Relaxed structures: Si0.09375Ge0.90625/Si0.0625Ge0.8125Sn0.125 on Ge(110)

Each layer is strained to the substrate's lattice, and an alloy is one quasirandom cell.

A superlattice of the two layers (Ge110Si10Sn8), relaxed in r2SCAN:
128
Lattice="7.9903 0 0 0 11.3 0 0 0 32.3038" pbc="T T T"
Ge 3.996 5.618 0.949
Si 7.98 0.048 1.019
Ge 3.991 0.063 1.015
Ge 2.015 4.171 0.975
Ge 5.973 4.165 1.04
Ge 5.997 9.94 1.008
Ge 7.988 5.521 1.09
Ge 1.973 10.02 1.133
Ge 3.994 7.054 2.949
Ge 4.008 1.418 3.032
Si 7.973 1.399 2.967
Ge 1.974 2.769 2.989
Ge 6.013 2.793 3.045
Ge 7.985 7.044 3
Ge 1.99 8.463 3.007
Ge 5.993 8.482 2.985
Ge 0.004 0.017 4.95
Ge 1.983 4.202 4.995
Ge 6.002 4.244 5.003
Ge 3.985 5.638 4.964
Ge 0.006 5.652 5.008
Ge 1.984 9.871 4.998
Ge 6 9.887 4.99
Ge 3.985 11.275 4.996
Ge 0.027 1.409 6.989
Ge 3.964 1.428 6.97
Si 1.991 2.814 6.967
Ge 5.994 2.811 6.979
Ge 0 7.06 6.994
Ge 3.99 7.067 6.969
Ge 1.985 8.481 6.999
Ge 6.001 8.478 6.983
Ge 1.994 4.2 8.935
Si 0.003 0.024 8.974
Ge 3.989 0.001 8.96
Ge 5.994 4.223 8.966
Ge 0.004 5.629 8.966
Ge 3.989 5.629 8.956
Ge 1.964 9.918 8.974
Ge 6.023 9.922 8.961
Si 0.002 1.385 10.912
Ge 1.966 2.786 10.945
Ge 6.025 2.782 10.938
Ge 3.989 7.061 10.945
Ge 1.992 8.478 10.948
Ge 5.999 8.475 10.943
Ge 3.994 1.407 10.953
Ge 0.007 7.05 10.954
Ge 0.004 0.029 12.906
Ge 3.993 0.002 12.95
Ge 6 4.217 12.916
Ge 0.005 5.627 12.94
Ge 3.993 5.622 12.935
Ge 1.992 9.895 12.933
Ge 6 9.901 12.932
Ge 1.992 4.192 12.966
Ge 0.024 1.433 14.931
Ge 3.976 1.429 14.943
Si 2.002 2.81 14.942
Ge 5.994 2.832 14.92
Ge 4.003 7.054 14.933
Ge 7.988 7.055 14.916
Ge 1.997 8.455 14.904
Ge 6 8.478 14.916
Ge 1.999 4.216 16.895
Ge 5.997 4.26 16.899
Ge 0.023 5.649 16.905
Ge 3.978 5.647 16.948
Ge 1.999 9.866 16.885
Ge 6.001 9.878 16.918
Ge 0.022 11.291 16.931
Ge 3.983 11.274 16.919
Ge 5.986 2.75 18.801
Ge 0.032 1.427 18.928
Ge 3.971 1.42 18.884
Ge 2.016 2.866 18.94
Ge 0.049 7.057 18.901
Ge 5.997 8.401 18.873
Ge 2.006 8.528 18.914
Ge 3.959 7.054 18.968
Ge 0.084 5.617 20.862
Ge 2.02 10.014 20.867
Ge 0.064 0.125 21.004
Ge 3.936 0.168 20.967
Ge 2.032 4.197 21.031
Sn 5.973 4.164 20.951
Ge 3.933 5.73 21.05
Sn 5.973 9.898 20.997
Sn 7.933 6.97 23.045
Sn 2.092 8.592 23.028
Ge 0.061 1.432 23.097
Ge 3.943 1.439 23.084
Ge 6 2.77 23.139
Si 2 2.858 23.077
Si 4.032 6.991 23.097
Ge 5.869 8.462 23.147
Ge 0.002 0.018 25.126
Ge 3.982 0.037 25.124
Ge 2.019 4.186 25.088
Ge 5.975 4.2 25.125
Ge 3.983 5.636 25.091
Ge 5.969 9.897 25.117
Ge 0.015 5.541 25.181
Ge 2.005 9.965 25.19
Ge 0.013 1.438 27.138
Ge 3.983 1.427 27.116
Ge 2.023 2.848 27.138
Ge 5.973 2.764 27.067
Ge 0.038 7.049 27.101
Ge 3.964 7.048 27.125
Ge 5.993 8.409 27.067
Ge 2.004 8.514 27.129
Ge 0.088 5.642 29.086
Ge 2.015 9.985 29.093
Ge 0.066 0.109 29.205
Ge 3.93 0.139 29.17
Ge 2.026 4.205 29.216
Sn 5.976 4.194 29.198
Ge 3.924 5.748 29.23
Sn 5.975 9.881 29.208
Ge 0.066 1.406 31.31
Ge 3.932 1.438 31.268
Si 1.991 2.861 31.258
Si 4.025 7.004 31.286
Sn 7.943 6.974 31.278
Sn 2.088 8.617 31.287
Ge 6.002 2.745 31.354
Ge 5.876 8.461 31.37
